Relaxed structures: P4/mbm Hf3Si2(100) on P-6m2 WC(10-11)

2 cells of Hf3Si2(100) on 5 of WC(10-11), with [001] along [10-1-2]; the film is strained by +4.0% and +4.0% in the plane and −1.8% along its normal. The learned potential PET-MAD placed the film on the substrate, for up to three pairs of terminations. DFT then relaxed up to 6 Å on each side of the interface, with the rest of the substrate held and the rest of the film rigid, and the same atoms of each slab alone.

The interface (35 C, 24 Hf, 16 Si and 35 W atoms), relaxed in r2SCAN+rVV10:
110
Lattice="0 7.5774 0 -7.2623 3.7887 0 0 0 40.32" pbc="T T F"
C -2.908 2.945 7.275
C -0.003 2.945 7.275
C -4.36 6.734 7.275
C -1.455 6.734 7.275
C -5.812 10.522 7.275
W -1.45 1.397 7.562
W -5.808 5.185 7.562
W -2.903 5.185 7.562
W -7.26 8.974 7.562
W -4.355 8.974 7.562
C -0.001 0.858 9.118
C -4.358 4.646 9.118
C -1.453 4.646 9.118
C -5.81 8.435 9.118
C -2.905 8.435 9.118
W -2.906 3.023 9.41
W -0.001 3.023 9.41
W -4.358 6.812 9.41
W -1.453 6.812 9.41
W -5.81 10.601 9.41
C -4.359 2.513 11.013
C -1.454 2.513 11.013
C -5.811 6.301 11.013
C -2.906 6.301 11.013
C -0.001 6.301 11.013
W 0 0.901 11.318
W -4.357 4.69 11.318
W -1.452 4.69 11.318
W -5.81 8.479 11.318
W -2.905 8.479 11.318
C -5.81 4.182 12.896
C -2.905 4.182 12.896
C 0 4.182 12.896
C -4.357 7.971 12.896
C -1.452 7.97 12.896
W -4.357 2.566 13.21
W -1.452 2.566 13.21
W -5.81 6.355 13.21
W -2.905 6.355 13.21
W 0 6.355 13.21
C -2.909 2.061 14.784
C -7.255 5.848 14.77
C -1.452 5.85 14.78
C -4.356 5.854 14.79
C -5.804 9.643 14.793
W -5.801 4.228 15.087
W -2.907 4.236 15.086
W -7.253 8.027 15.079
W -4.358 8.026 15.095
W -1.452 8.023 15.081
C -1.449 3.729 16.6
C -7.25 11.312 16.629
C -4.358 3.734 16.702
C -5.801 7.527 16.671
C -2.905 7.529 16.658
W -7.234 5.895 16.945
W -2.922 2.116 16.982
W -4.345 5.901 16.999
W -1.447 5.906 16.976
W -5.806 9.695 17.037
C -1.452 1.579 18.442
C -5.782 5.375 18.488
C -2.863 5.384 18.525
C -0.001 5.426 18.607
C -4.386 9.233 18.616
W -1.378 3.77 18.709
W -7.23 3.822 18.776
W -2.99 7.572 18.825
W -4.315 3.824 18.945
W -5.81 7.514 18.911
Hf -1.517 5.874 20.366
Hf -1.56 1.847 20.577
Si -4.469 9.35 20.691
Si -4.368 6.075 20.875
Hf -6.297 4.041 21.444
Hf -6.618 7.692 21.663
Hf -2.893 3.947 22.371
Hf -2.832 7.681 22.551
Si -0.647 5.919 22.911
Si -0.627 1.961 23.015
Hf -5.189 9.625 23.624
Hf -5.154 5.833 23.665
Si -2.508 2.051 24.547
Si -2.486 5.794 24.546
Hf -0.327 3.945 24.892
Hf -0.345 7.703 24.973
Hf -3.95 3.924 25.93
Hf -3.95 7.713 25.93
Si -6.1 5.82 26.278
Si -6.1 9.609 26.278
Hf -1.563 2.033 27.13
Hf -1.563 5.821 27.13
Si -4.293 5.83 27.983
Si -4.293 9.619 27.983
Hf -6.469 3.929 28.319
Hf -6.469 7.718 28.319
Hf -2.808 3.93 29.38
Hf -2.808 7.719 29.38
Si -0.675 2.035 29.735
Si -0.675 5.824 29.735
Hf -5.205 5.825 30.494
Hf -5.205 9.613 30.494
Si -2.472 2.035 31.494
Si -2.472 5.824 31.494
Hf -0.252 0.142 31.759
Hf -0.252 3.93 31.759
Hf -4.128 3.93 32.624
Hf -4.128 7.719 32.624
Si -5.99 5.824 33.039
Si -5.99 9.613 33.039

The strained slab of P4/mbm Hf3Si2(100) alone (24 Hf and 16 Si atoms), relaxed in r2SCAN+rVV10:
40
Lattice="0 7.5774 0 -7.2623 3.7887 0 0 0 25.92" pbc="T T F"
Hf -1.548 1.988 6.619
Hf -1.548 5.776 6.619
Si -4.241 5.768 7.346
Si -4.241 9.557 7.346
Hf -6.391 3.861 7.714
Hf -6.391 7.65 7.714
Hf -2.749 3.881 8.748
Hf -2.749 7.67 8.748
Si -0.617 1.981 9.076
Si -0.617 5.77 9.076
Hf -5.161 5.767 9.919
Hf -5.161 9.556 9.919
Si -2.428 1.98 10.8
Si -2.428 5.769 10.8
Hf -0.267 3.88 11.127
Hf -0.267 7.668 11.127
Hf -3.899 3.875 12.173
Hf -3.899 7.664 12.173
Si -6.049 5.771 12.521
Si -6.049 9.56 12.521
Hf -1.512 1.984 13.373
Hf -1.512 5.772 13.373
Si -4.242 5.781 14.226
Si -4.242 9.57 14.226
Hf -6.418 3.88 14.562
Hf -6.418 7.669 14.562
Hf -2.756 3.882 15.623
Hf -2.756 7.67 15.623
Si -0.624 1.986 15.978
Si -0.624 5.775 15.978
Hf -5.154 5.776 16.737
Hf -5.154 9.565 16.737
Si -2.421 1.986 17.737
Si -2.421 5.775 17.737
Hf -0.201 3.881 18.002
Hf -0.201 7.67 18.002
Hf -4.077 3.881 18.867
Hf -4.077 7.67 18.867
Si -5.939 5.775 19.282
Si -5.939 9.564 19.282

The interface (35 C, 24 Hf, 16 Si and 35 W atoms), relaxed in r2SCAN+rVV10:
110
Lattice="0 7.5774 0 -7.2623 3.7887 0 0 0 40.32" pbc="T T F"
C -2.908 2.945 7.248
C -0.003 2.945 7.248
C -4.36 6.734 7.248
C -1.455 6.734 7.248
C -5.812 10.522 7.248
W -1.45 1.397 7.534
W -5.808 5.185 7.534
W -2.903 5.185 7.534
W -7.26 8.974 7.534
W -4.355 8.974 7.534
C -0.001 0.858 9.09
C -4.358 4.646 9.09
C -1.453 4.646 9.09
C -5.81 8.435 9.09
C -2.905 8.435 9.09
W -2.906 3.023 9.383
W -0.001 3.023 9.383
W -4.358 6.812 9.383
W -1.453 6.812 9.383
W -5.81 10.601 9.383
C -4.359 2.513 10.986
C -1.454 2.513 10.986
C -5.811 6.301 10.986
C -2.906 6.301 10.986
C -0.001 6.301 10.986
W 0 0.901 11.29
W -4.357 4.69 11.29
W -1.452 4.69 11.29
W -5.81 8.479 11.29
W -2.905 8.479 11.29
C -5.81 4.182 12.869
C -2.905 4.182 12.869
C 0 4.182 12.869
C -4.357 7.971 12.869
C -1.452 7.97 12.869
W -4.357 2.566 13.182
W -1.452 2.566 13.182
W -5.81 6.355 13.182
W -2.905 6.355 13.182
W 0 6.355 13.182
C -0.003 2.067 14.746
C -2.904 2.069 14.759
C -4.35 5.858 14.755
C -1.454 5.859 14.758
C -5.806 9.641 14.754
W -5.804 4.239 15.056
W -2.901 4.24 15.06
W 0 4.241 15.059
W -4.353 8.028 15.061
W -1.455 8.027 15.058
C -1.452 3.745 16.627
C -4.357 3.75 16.627
C -5.802 7.528 16.622
C -0.002 7.534 16.591
C -2.9 7.535 16.662
W -0.01 2.117 16.939
W -2.916 2.122 16.971
W -4.338 5.911 16.961
W -1.45 5.909 16.985
W -5.797 9.698 16.962
C -1.465 1.658 18.467
C -5.804 5.391 18.523
C -2.886 5.45 18.505
C -7.209 9.207 18.566
C -4.397 9.215 18.61
W -7.259 3.805 18.723
W -5.808 7.553 18.735
W -4.313 3.823 18.814
W -1.489 3.77 18.816
W -2.881 7.614 18.867
Hf -5.857 9.597 20.584
Hf -5.892 5.504 20.798
Si -0.883 7.554 21.046
Si -0.605 3.675 21.145
Hf -3.32 3.823 21.633
Hf -3.494 7.417 21.786
Si -6.134 3.696 22.745
Si -6.108 7.564 22.725
Hf -1.014 1.815 23.117
Hf -0.987 5.631 23.112
Hf -4.622 5.628 24.039
Hf -4.596 9.42 24.049
Si -2.509 3.739 24.388
Si -2.5 7.518 24.413
Hf -7.031 3.723 25.276
Hf -7.033 7.529 25.272
Si -4.305 3.734 26.11
Si -4.305 7.523 26.11
Hf -2.156 1.84 26.458
Hf -2.156 5.628 26.458
Hf -5.786 5.628 27.489
Hf -5.786 9.416 27.489
Si -0.674 3.735 27.837
Si -0.674 7.524 27.837
Hf -3.4 3.732 28.66
Hf -3.4 7.521 28.66
Si -6.129 3.735 29.546
Si -6.129 7.523 29.546
Hf -0.971 1.839 29.905
Hf -0.971 5.628 29.905
Hf -4.607 5.628 30.874
Hf -4.607 9.417 30.874
Si -2.459 3.733 31.199
Si -2.459 7.522 31.199
Hf -7.032 3.73 32.165
Hf -7.032 7.519 32.165
Si -4.18 3.735 32.884
Si -4.18 7.524 32.884
Hf -2.184 1.837 33.096
Hf -2.184 5.626 33.096

The strained slab of P4/mbm Hf3Si2(100) alone (24 Hf and 16 Si atoms), relaxed in r2SCAN+rVV10:
40
Lattice="0 7.5774 0 -7.2623 3.7887 0 0 0 25.6" pbc="T T F"
Hf -5.798 5.66 6.653
Hf -5.796 9.449 6.653
Si -0.498 3.766 6.862
Si -0.498 7.554 6.863
Hf -3.373 3.767 7.609
Hf -3.373 7.548 7.609
Si -6.049 3.769 8.57
Si -6.049 7.558 8.57
Hf -0.981 1.873 8.855
Hf -0.98 5.661 8.857
Hf -4.57 5.661 9.887
Hf -4.569 9.449 9.887
Si -2.47 3.766 10.227
Si -2.47 7.555 10.227
Hf -7.014 3.766 11.107
Hf -7.014 7.556 11.107
Si -4.279 3.769 11.943
Si -4.279 7.557 11.943
Hf -2.13 1.874 12.291
Hf -2.13 5.663 12.291
Hf -5.761 5.662 13.323
Hf -5.761 9.451 13.323
Si -0.648 3.77 13.671
Si -0.648 7.559 13.671
Hf -3.374 3.767 14.494
Hf -3.374 7.556 14.494
Si -6.103 3.769 15.379
Si -6.103 7.558 15.379
Hf -0.945 1.874 15.738
Hf -0.945 5.662 15.738
Hf -4.581 5.663 16.708
Hf -4.581 9.452 16.708
Si -2.433 3.768 17.032
Si -2.433 7.557 17.032
Hf -7.006 3.765 17.999
Hf -7.006 7.553 17.999
Si -4.154 3.77 18.717
Si -4.154 7.558 18.717
Hf -2.158 1.872 18.93
Hf -2.158 5.66 18.93

The interface (35 C, 24 Hf, 16 Si and 35 W atoms), relaxed in r2SCAN+rVV10:
110
Lattice="0 7.5774 0 -7.2623 3.7887 0 0 0 40.32" pbc="T T F"
C -2.908 2.945 7.26
C -0.003 2.945 7.26
C -4.36 6.734 7.26
C -1.455 6.734 7.26
C -5.812 10.522 7.26
W -1.45 1.397 7.546
W -5.808 5.185 7.546
W -2.903 5.185 7.546
W -7.26 8.974 7.546
W -4.355 8.974 7.546
C -0.001 0.858 9.103
C -4.358 4.646 9.103
C -1.453 4.646 9.103
C -5.81 8.435 9.103
C -2.905 8.435 9.103
W -2.906 3.023 9.395
W -0.001 3.023 9.395
W -4.358 6.812 9.395
W -1.453 6.812 9.395
W -5.81 10.601 9.395
C -4.359 2.513 10.998
C -1.454 2.513 10.998
C -5.811 6.301 10.998
C -2.906 6.301 10.998
C -0.001 6.301 10.998
W 0 0.901 11.302
W -4.357 4.69 11.302
W -1.452 4.69 11.302
W -5.81 8.479 11.302
W -2.905 8.479 11.302
C -5.81 4.182 12.881
C -2.905 4.182 12.881
C 0 4.182 12.881
C -4.357 7.971 12.881
C -1.452 7.97 12.881
W -4.357 2.566 13.195
W -1.452 2.566 13.195
W -5.81 6.355 13.195
W -2.905 6.355 13.195
W 0 6.355 13.195
C -2.898 2.064 14.77
C -0.004 2.061 14.778
C -4.352 5.851 14.756
C -1.445 5.853 14.774
C -5.815 9.639 14.762
W -5.814 4.24 15.067
W -2.892 4.235 15.068
W -0.004 4.23 15.075
W -4.354 8.025 15.063
W -1.449 8.028 15.076
C -4.345 3.73 16.572
C -5.816 7.517 16.619
C -2.901 7.524 16.609
C -1.446 3.733 16.703
C -0.003 7.534 16.68
W -4.336 5.899 16.94
W -5.827 9.689 16.946
W -2.897 2.128 16.991
W -0.023 2.12 17.004
W -1.426 5.892 16.98
C -2.851 5.416 18.498
C -4.422 9.218 18.52
C -5.829 5.392 18.556
C -7.208 9.19 18.648
C -1.486 1.667 18.694
W -4.433 3.79 18.66
W -5.78 7.543 18.721
W -2.816 7.554 18.731
W -0.036 7.571 18.87
W -1.458 3.824 18.958
Hf -5.739 9.577 20.621
Si -4.025 7.553 20.717
Si -3.478 3.703 20.815
Hf -5.678 5.504 20.855
Hf -1.974 1.629 21.317
Hf -2.157 5.816 21.555
Si -0.076 3.75 21.864
Si -7.253 11.293 22.047
Hf -4.633 3.649 23.054
Hf -4.659 7.578 23.074
Si -1.886 3.734 23.679
Si -1.908 7.557 23.706
Hf -7.04 5.656 24.046
Hf -7.049 9.4 24.048
Hf -3.382 5.627 25.14
Hf -3.378 1.849 25.183
Si -5.572 3.735 25.505
Si -5.572 7.524 25.505
Hf -1.035 3.736 26.358
Hf -1.035 7.525 26.358
Si -3.766 3.745 27.21
Si -3.766 7.534 27.21
Hf -5.915 5.638 27.558
Hf -5.915 9.426 27.558
Hf -2.285 1.848 28.568
Hf -2.285 5.637 28.568
Si -0.131 3.742 28.917
Si -0.131 7.531 28.917
Hf -4.658 3.741 29.791
Hf -4.658 7.53 29.791
Si -1.942 3.743 30.628
Si -1.942 7.531 30.628
Hf -7.073 5.637 30.97
Hf -7.073 9.426 30.97
Hf -3.398 1.846 31.951
Hf -3.398 5.634 31.951
Si -5.552 3.74 32.351
Si -5.552 7.529 32.351
Hf -0.96 3.743 33.088
Hf -0.96 7.531 33.088

The strained slab of P4/mbm Hf3Si2(100) alone (24 Hf and 16 Si atoms), relaxed in r2SCAN+rVV10:
40
Lattice="0 7.5774 0 -7.2623 3.7887 0 0 0 25.92" pbc="T T F"
Si -3.821 3.695 6.605
Si -3.821 7.484 6.605
Hf -5.658 5.588 7.048
Hf -5.658 9.377 7.048
Hf -2.339 1.802 7.905
Hf -2.339 5.59 7.905
Si -0.078 3.698 8.19
Si -0.078 7.487 8.19
Hf -4.629 3.696 9.169
Hf -4.629 7.484 9.169
Si -1.898 3.694 9.941
Si -1.898 7.483 9.941
Hf -7.027 5.594 10.28
Hf -7.027 9.383 10.28
Hf -3.374 1.807 11.363
Hf -3.374 5.595 11.363
Si -5.541 3.693 11.699
Si -5.541 7.482 11.699
Hf -1.004 3.694 12.552
Hf -1.004 7.483 12.552
Si -3.735 3.703 13.404
Si -3.735 7.491 13.404
Hf -5.883 5.595 13.752
Hf -5.883 9.384 13.752
Hf -2.254 1.806 14.762
Hf -2.254 5.595 14.762
Si -0.099 3.7 15.111
Si -0.099 7.489 15.111
Hf -4.627 3.699 15.985
Hf -4.627 7.488 15.985
Si -1.911 3.7 16.822
Si -1.911 7.489 16.822
Hf -7.041 5.595 17.164
Hf -7.041 9.383 17.164
Hf -3.367 1.803 18.145
Hf -3.367 5.592 18.145
Si -5.52 3.698 18.545
Si -5.52 7.487 18.545
Hf -0.928 3.7 19.282
Hf -0.928 7.489 19.282
